Relaxed structures: InAs/In0.125Al0.875Sb on In0.125Al0.875Sb(110)

Each layer is strained to the substrate's lattice, and an alloy is one quasirandom cell.

Bulk InAs, strained in its (110) plane (InAs), relaxed in r2SCAN+rVV10:
{"group": "Imm2", "cell": {"a": 4.247, "b": 4.391, "c": 6.21}, "sites": [["As", "2a", 0, 0, 0.4974], ["In", "2b", 0, 0.5, 0.2526]]}

A superlattice of the two layers (28 Al, 32 As, 36 In and 32 Sb atoms), relaxed in r2SCAN:
128
Lattice="8.7823 0 0 0 12.42 0 0 0 34.5443" pbc="T T T"
As 6.585 4.576 0.996
As 6.587 10.746 1.016
As 2.195 10.773 0.997
As 2.196 4.648 1.116
In 4.405 6.13 1.069
In 8.768 6.129 1.063
In 4.403 12.284 1.061
In 8.769 12.281 1.081
In 6.586 2.979 3.133
In 2.196 9.19 3.142
As 0.001 1.458 3.187
As 4.39 1.455 3.179
In 2.196 2.983 3.175
As 4.396 7.679 3.207
As 8.776 7.678 3.204
In 6.586 9.191 3.169
As 2.196 4.56 5.307
As 6.586 4.559 5.271
In 0 6.083 5.319
In 4.391 6.083 5.319
As 2.195 10.775 5.276
As 6.587 10.785 5.289
In 0.002 12.303 5.315
In 4.389 12.304 5.315
As 0.001 1.465 7.436
As 4.391 1.461 7.446
In 2.197 2.985 7.432
In 6.586 2.987 7.41
As 4.392 7.67 7.44
As 8.781 7.669 7.444
In 2.196 9.194 7.409
In 6.586 9.195 7.414
As 6.586 4.564 9.545
As 2.195 10.774 9.542
As 6.587 10.774 9.545
As 2.197 4.569 9.555
In 4.392 6.092 9.573
In 8.781 6.091 9.578
In -0.001 12.296 9.554
In 4.392 12.297 9.575
As 4.391 1.449 11.716
As 0 1.451 11.682
In 2.195 2.974 11.668
In 6.587 2.975 11.667
As 0 7.67 11.712
As 4.392 7.679 11.698
In 2.194 9.197 11.672
In 6.589 9.196 11.672
As 2.201 4.576 13.774
As 6.581 4.572 13.782
In -0.001 6.085 13.845
In 4.392 6.086 13.817
As 2.194 10.765 13.81
As 6.588 10.766 13.806
In 0 12.292 13.813
In 4.391 12.288 13.855
As 0 1.543 15.867
In 2.21 3.021 15.903
In 6.572 3.022 15.921
In 2.208 9.177 15.93
In 6.574 9.178 15.924
As 4.39 1.469 15.989
As 4.392 7.639 15.974
As 8.781 7.665 15.993
Al 4.39 6.306 18.045
In 0.003 0.105 18.059
Al 4.388 0.123 18.052
Sb 2.194 4.77 18.122
Al 0.001 6.313 18.052
Sb 6.497 10.923 18.135
Sb 6.588 4.771 18.151
Sb 2.286 10.913 18.152
Sb 8.777 7.88 20.244
Sb 4.392 1.659 20.269
Al 2.212 3.23 20.298
Al 6.571 3.23 20.333
Sb 4.396 7.854 20.251
Al 2.209 9.398 20.334
Al 6.573 9.397 20.301
Sb 0 1.731 20.351
Al 4.406 0.077 22.443
Al 8.767 0.076 22.445
Sb 2.202 4.862 22.391
Al 4.406 6.34 22.444
Al 8.764 6.345 22.442
Sb 6.576 4.788 22.502
Sb 6.585 10.94 22.476
Sb 2.196 10.972 22.502
Sb 8.695 1.651 24.578
Sb 4.39 7.847 24.648
Sb 4.477 1.58 24.651
In 2.212 3.225 24.658
Al 6.57 3.23 24.675
Sb 0.001 7.868 24.654
Al 2.207 9.399 24.675
Al 6.575 9.393 24.668
Al 4.404 0.086 26.861
In 8.771 0.084 26.884
Sb 6.587 4.762 26.878
Al 4.405 6.327 26.86
Al 8.768 6.331 26.854
Sb 2.281 10.899 26.882
Sb 6.502 10.877 26.886
Sb 2.195 4.832 26.95
Sb 4.393 1.665 29.03
Sb 8.775 7.886 29.029
Sb 0.001 1.741 29.144
Al 2.214 3.237 29.087
Al 6.571 3.237 29.09
Sb 4.401 7.855 29.055
Al 2.211 9.397 29.089
Al 6.573 9.392 29.087
Al 4.406 0.083 31.191
Al 8.769 0.084 31.229
Sb 2.2 4.848 31.206
Al 4.408 6.336 31.237
Al 8.766 6.339 31.204
Sb 6.582 4.775 31.286
Sb 2.196 10.975 31.264
Sb 6.587 10.95 31.256
Sb 4.482 1.592 33.379
Sb 8.69 1.59 33.41
Sb 0.001 7.886 33.382
Sb 4.39 7.895 33.397
In 2.194 3.196 33.476
Al 6.587 3.219 33.484
Al 2.193 9.431 33.476
Al 6.589 9.425 33.482
